Orthorhombic MgHfAg4 from first principles

MgHfAg4 was modelled from MgTiAu4 (C2/m; itself a constructed crystal) by replacing Au by Ag, then replacing Ti by Hf.

The geometry is from r2SCAN (our DFT code, 500 eV cutoff) under symmetry constraints. Values from the hybrid HSE06 (our DFT code) and PBEsol (our DFT code) follow a separate relaxation.

Computing times, on virtual CPUs of a shared AMD EPYC server
Method | k-points | One run
r2SCAN (our DFT code) | 9×9×8 | 1.8 min on 1 CPU
r2SCAN (VASP) | 9×9×8 | not given
PBEsol (our DFT code) | 9×9×8 | 63 s on 1 CPU
OFR2 (VASP) | 9×9×8 | not given
r2SCAN+SOC (our DFT code) | 9×9×8 | 1.9 min on 2 CPUs
HSE06 (our DFT code) | 7×7×7 | 58 s on 6 CPUs
HSE03 (our DFT code) | 7×7×7 | 57 s on 6 CPUs
One run is the wall time to compute the 6-atom cell from scratch, at fixed geometry with those k-points, plus any analysis of its bands, orbitals and charges, which differs between methods.

HSE06 tends to make a metal's bands too wide and its moments too large, so a GGA is often nearer to measurement. The density of states is a broadened average over interpolated bands, and can be 20% or more from the value at the Fermi level itself.

data_MgHfAg4
_symmetry_space_group_name_H-M 'Cmmm'
_symmetry_Int_Tables_number 65
_cell_length_a 4.904
_cell_length_b 8.911
_cell_length_c 4.932
_cell_angle_alpha 90
_cell_angle_beta 90
_cell_angle_gamma 90
loop_
_atom_site_label
_atom_site_fract_x
_atom_site_fract_y
_atom_site_fract_z
Mg1 0 0 0
Hf1 0 0.5 0.5
Ag1 0 0.334 0
Ag2 0 0.1666 0.5

Property | Method and value
Formation energy (eV/atom) | r2SCAN gives −0.083, HSE06 gives −0.085, PBEsol gives −0.142
Volume per atom (Å³) | r2SCAN gives 17.96, HSE06 gives 18.22, PBEsol gives 17.54
Bulk modulus (GPa) | HSE06 gives 99, PBEsol gives 114
Density of states at E_F (states/eV per atom) | r2SCAN gives 0.39, HSE06 gives 0.33, PBEsol gives 0.41
Shear modulus (GPa) | HSE06 gives 28, PBEsol gives 35
Debye temperature from elasticity (K) | HSE06 gives 219, PBEsol gives 241

It has no band gap in r2SCAN. It has none in HSE06 or HSE03 either.

At 0 K, r2SCAN finds no imaginary vibration at the zone centre, though the machine-learned potential SevenNet-l3i5 finds a vibration that is very soft or unstable.